Relaxed structures from a DFT study of atomic H adsorbed on Ru(10-15)

They can include metastable forms and reference structures, such as a clean host or a free molecule. Learned potentials proposed many of the starting structures, and made any amorphous part.

A slab (HRu80), relaxed in rev-vdW-DF2 with the first 40 atoms held:
81
Lattice="12.5651 0 0 -1.1695 10.7792 0 0 0 22.5" pbc="T T F"
Ru 6.883 0.747 6
Ru 6.591 3.442 6
Ru 6.299 6.136 6
Ru 6.006 8.831 6
Ru 0.308 0.034 6.134
Ru 0.016 2.728 6.134
Ru -0.276 5.423 6.134
Ru -0.569 8.118 6.134
Ru 4.544 1.856 6.804
Ru 4.252 4.551 6.804
Ru 3.96 7.246 6.804
Ru 3.667 9.941 6.804
Ru 10.535 1.143 6.937
Ru 10.242 3.838 6.937
Ru 9.95 6.533 6.937
Ru 9.657 9.227 6.937
Ru 2.498 0.271 7.607
Ru 2.205 2.966 7.607
Ru 1.913 5.661 7.607
Ru 1.621 8.355 7.607
Ru 8.196 2.252 7.741
Ru 7.903 4.947 7.741
Ru 7.611 7.642 7.741
Ru 7.318 10.337 7.741
Ru 0.159 1.381 8.411
Ru -0.134 4.075 8.411
Ru -0.426 6.77 8.411
Ru -0.718 9.465 8.411
Ru 6.149 0.667 8.544
Ru 5.857 3.362 8.544
Ru 5.564 6.057 8.544
Ru 5.272 8.752 8.544
Ru 10.385 2.49 9.214
Ru 10.092 5.185 9.214
Ru 9.8 7.88 9.214
Ru 9.508 10.574 9.214
Ru 3.81 1.777 9.348
Ru 3.518 4.471 9.348
Ru 3.225 7.166 9.348
Ru 2.933 9.861 9.348
Ru 8.348 0.907 10.006
Ru 8.057 3.601 10.008
Ru 7.763 6.295 10.006
Ru 7.472 8.991 10.007
Ru 1.764 0.19 10.109
Ru 1.476 2.886 10.113
Ru 1.179 5.582 10.109
Ru 0.891 8.276 10.115
Ru 6.001 2.014 10.794
Ru 5.708 4.711 10.794
Ru 5.417 7.404 10.801
Ru 5.124 10.1 10.8
Ru 11.968 1.3 10.935
Ru 11.676 3.993 10.934
Ru 11.384 6.688 10.935
Ru 11.089 9.383 10.935
Ru 3.915 0.433 11.642
Ru 3.333 5.807 11.642
Ru 3.049 8.51 11.646
Ru 9.63 2.409 11.74
Ru 3.636 3.121 11.65
Ru 9.338 5.103 11.74
Ru 9.044 7.796 11.74
Ru 8.75 10.494 11.741
Ru 1.58 1.532 12.32
Ru 1.288 4.23 12.32
Ru 0.995 6.923 12.32
Ru 0.7 9.617 12.32
Ru 7.552 0.826 12.466
Ru 7.257 3.515 12.466
Ru 6.969 6.205 12.466
Ru 6.696 8.907 12.479
Ru 11.886 2.654 13.08
Ru 11.597 5.348 13.08
Ru 11.303 8.042 13.081
Ru 11.01 10.74 13.079
Ru 5.323 1.937 13.228
Ru 5.03 4.641 13.228
Ru 4.734 7.292 13.238
Ru 4.433 10.063 13.237
H 5.543 8.782 14.066

A slab (HRu80), relaxed in rev-vdW-DF2 with the first 40 atoms held:
81
Lattice="12.5651 0 0 -1.1695 10.7792 0 0 0 22.5" pbc="T T F"
Ru 6.883 0.747 6
Ru 6.591 3.442 6
Ru 6.299 6.136 6
Ru 6.006 8.831 6
Ru 0.308 0.034 6.134
Ru 0.016 2.728 6.134
Ru -0.276 5.423 6.134
Ru -0.569 8.118 6.134
Ru 4.544 1.856 6.804
Ru 4.252 4.551 6.804
Ru 3.96 7.246 6.804
Ru 3.667 9.941 6.804
Ru 10.535 1.143 6.937
Ru 10.242 3.838 6.937
Ru 9.95 6.533 6.937
Ru 9.657 9.227 6.937
Ru 2.498 0.271 7.607
Ru 2.205 2.966 7.607
Ru 1.913 5.661 7.607
Ru 1.621 8.355 7.607
Ru 8.196 2.252 7.741
Ru 7.903 4.947 7.741
Ru 7.611 7.642 7.741
Ru 7.318 10.337 7.741
Ru 0.159 1.381 8.411
Ru -0.134 4.075 8.411
Ru -0.426 6.77 8.411
Ru -0.718 9.465 8.411
Ru 6.149 0.667 8.544
Ru 5.857 3.362 8.544
Ru 5.564 6.057 8.544
Ru 5.272 8.752 8.544
Ru 10.385 2.49 9.214
Ru 10.092 5.185 9.214
Ru 9.8 7.88 9.214
Ru 9.508 10.574 9.214
Ru 3.81 1.777 9.348
Ru 3.518 4.471 9.348
Ru 3.225 7.166 9.348
Ru 2.933 9.861 9.348
Ru 8.348 0.905 10.006
Ru 8.058 3.601 10.007
Ru 7.763 6.297 10.006
Ru 7.473 8.991 10.008
Ru 1.765 0.192 10.109
Ru 1.476 2.886 10.115
Ru 1.18 5.579 10.109
Ru 0.892 8.276 10.112
Ru 6.001 2.014 10.801
Ru 5.709 4.711 10.8
Ru 5.417 7.404 10.794
Ru 5.124 10.1 10.794
Ru 11.969 1.299 10.936
Ru 11.675 3.993 10.936
Ru 11.384 6.689 10.936
Ru 11.091 9.383 10.935
Ru 3.919 0.417 11.642
Ru 3.635 3.121 11.646
Ru 3.332 5.822 11.642
Ru 9.629 2.406 11.738
Ru 9.336 5.105 11.739
Ru 9.045 7.798 11.739
Ru 3.053 8.511 11.65
Ru 8.753 10.492 11.739
Ru 1.582 1.534 12.32
Ru 1.287 4.228 12.32
Ru 0.997 6.922 12.319
Ru 0.705 9.62 12.319
Ru 7.553 0.815 12.466
Ru 7.281 3.518 12.479
Ru 6.967 6.216 12.466
Ru 6.672 8.904 12.467
Ru 11.891 2.652 13.082
Ru 11.598 5.351 13.08
Ru 11.305 8.044 13.082
Ru 11.015 10.738 13.081
Ru 5.319 1.903 13.238
Ru 5.018 4.673 13.237
Ru 4.739 7.327 13.227
Ru 4.447 10.03 13.227
H 6.131 3.393 14.065

A slab (HRu80), relaxed in rev-vdW-DF2 with the first 40 atoms held:
81
Lattice="12.5651 0 0 -1.1695 10.7792 0 0 0 22.5" pbc="T T F"
Ru 6.883 0.747 6
Ru 6.591 3.442 6
Ru 6.299 6.136 6
Ru 6.006 8.831 6
Ru 0.308 0.034 6.134
Ru 0.016 2.728 6.134
Ru -0.276 5.423 6.134
Ru -0.569 8.118 6.134
Ru 4.544 1.856 6.804
Ru 4.252 4.551 6.804
Ru 3.96 7.246 6.804
Ru 3.667 9.941 6.804
Ru 10.535 1.143 6.937
Ru 10.242 3.838 6.937
Ru 9.95 6.533 6.937
Ru 9.657 9.227 6.937
Ru 2.498 0.271 7.607
Ru 2.205 2.966 7.607
Ru 1.913 5.661 7.607
Ru 1.621 8.355 7.607
Ru 8.196 2.252 7.741
Ru 7.903 4.947 7.741
Ru 7.611 7.642 7.741
Ru 7.318 10.337 7.741
Ru 0.159 1.381 8.411
Ru -0.134 4.075 8.411
Ru -0.426 6.77 8.411
Ru -0.718 9.465 8.411
Ru 6.149 0.667 8.544
Ru 5.857 3.362 8.544
Ru 5.564 6.057 8.544
Ru 5.272 8.752 8.544
Ru 10.385 2.49 9.214
Ru 10.092 5.185 9.214
Ru 9.8 7.88 9.214
Ru 9.508 10.574 9.214
Ru 3.81 1.777 9.348
Ru 3.518 4.471 9.348
Ru 3.225 7.166 9.348
Ru 2.933 9.861 9.348
Ru 8.35 0.906 10.01
Ru 8.056 3.602 10.011
Ru 7.763 6.296 10.007
Ru 7.471 8.989 10.011
Ru 1.766 0.189 10.113
Ru 1.473 2.888 10.113
Ru 1.183 5.579 10.116
Ru 0.89 8.278 10.116
Ru 6.001 2.015 10.796
Ru 5.71 4.71 10.794
Ru 5.416 7.405 10.796
Ru 5.125 10.1 10.796
Ru 11.673 3.999 10.927
Ru 11.383 6.688 10.938
Ru 11.089 9.377 10.927
Ru 11.971 1.299 10.953
Ru 3.927 0.426 11.647
Ru 3.634 3.121 11.647
Ru 3.342 5.818 11.644
Ru 3.051 8.508 11.645
Ru 9.629 2.409 11.731
Ru 9.337 5.102 11.741
Ru 9.045 7.8 11.741
Ru 8.751 10.492 11.732
Ru 1.592 1.535 12.318
Ru 1.282 4.224 12.326
Ru 0.99 6.922 12.322
Ru 0.697 9.62 12.326
Ru 7.548 0.821 12.472
Ru 7.257 3.515 12.469
Ru 6.965 6.21 12.47
Ru 6.673 8.905 12.469
Ru 11.911 2.629 13.111
Ru 11.593 5.346 13.079
Ru 11.301 8.045 13.079
Ru 11.028 10.767 13.11
Ru 5.323 1.941 13.23
Ru 5.029 4.636 13.229
Ru 4.738 7.33 13.231
Ru 4.445 10.026 13.23
H 11.697 1.269 14.299

A slab (HRu80), relaxed in rev-vdW-DF2 with the first 40 atoms held:
81
Lattice="12.5651 0 0 -1.1695 10.7792 0 0 0 22.5" pbc="T T F"
Ru 6.883 0.747 6
Ru 6.591 3.442 6
Ru 6.299 6.136 6
Ru 6.006 8.831 6
Ru 0.308 0.034 6.134
Ru 0.016 2.728 6.134
Ru -0.276 5.423 6.134
Ru -0.569 8.118 6.134
Ru 4.544 1.856 6.804
Ru 4.252 4.551 6.804
Ru 3.96 7.246 6.804
Ru 3.667 9.941 6.804
Ru 10.535 1.143 6.937
Ru 10.242 3.838 6.937
Ru 9.95 6.533 6.937
Ru 9.657 9.227 6.937
Ru 2.498 0.271 7.607
Ru 2.205 2.966 7.607
Ru 1.913 5.661 7.607
Ru 1.621 8.355 7.607
Ru 8.196 2.252 7.741
Ru 7.903 4.947 7.741
Ru 7.611 7.642 7.741
Ru 7.318 10.337 7.741
Ru 0.159 1.381 8.411
Ru -0.134 4.075 8.411
Ru -0.426 6.77 8.411
Ru -0.718 9.465 8.411
Ru 6.149 0.667 8.544
Ru 5.857 3.362 8.544
Ru 5.564 6.057 8.544
Ru 5.272 8.752 8.544
Ru 10.385 2.49 9.214
Ru 10.092 5.185 9.214
Ru 9.8 7.88 9.214
Ru 9.508 10.574 9.214
Ru 3.81 1.777 9.348
Ru 3.518 4.471 9.348
Ru 3.225 7.166 9.348
Ru 2.933 9.861 9.348
Ru 8.346 0.907 10.012
Ru 8.054 3.6 10.006
Ru 7.761 6.296 10.006
Ru 7.469 8.989 10.012
Ru 1.767 0.191 10.111
Ru 1.476 2.887 10.11
Ru 1.184 5.58 10.11
Ru 0.891 8.275 10.11
Ru 5.996 2.019 10.791
Ru 5.712 4.711 10.797
Ru 5.413 7.399 10.791
Ru 5.126 10.1 10.799
Ru 11.964 1.296 10.942
Ru 11.677 3.992 10.933
Ru 11.383 6.69 10.934
Ru 11.087 9.385 10.942
Ru 3.923 0.427 11.642
Ru 3.637 3.121 11.649
Ru 3.343 5.817 11.648
Ru 3.047 8.508 11.643
Ru 9.631 2.42 11.738
Ru 9.334 5.102 11.74
Ru 9.05 7.786 11.737
Ru 8.766 10.494 11.75
Ru 1.582 1.536 12.318
Ru 1.288 4.227 12.318
Ru 0.994 6.924 12.318
Ru 0.703 9.616 12.319
Ru 7.537 0.829 12.494
Ru 7.263 3.514 12.467
Ru 6.971 6.213 12.467
Ru 6.661 8.895 12.494
Ru 11.893 2.66 13.084
Ru 11.595 5.348 13.08
Ru 11.31 8.038 13.085
Ru 11.039 10.742 13.093
Ru 5.313 1.944 13.23
Ru 5.032 4.637 13.23
Ru 4.729 7.326 13.23
Ru 4.419 10.023 13.23
H 7.642 10.374 13.241
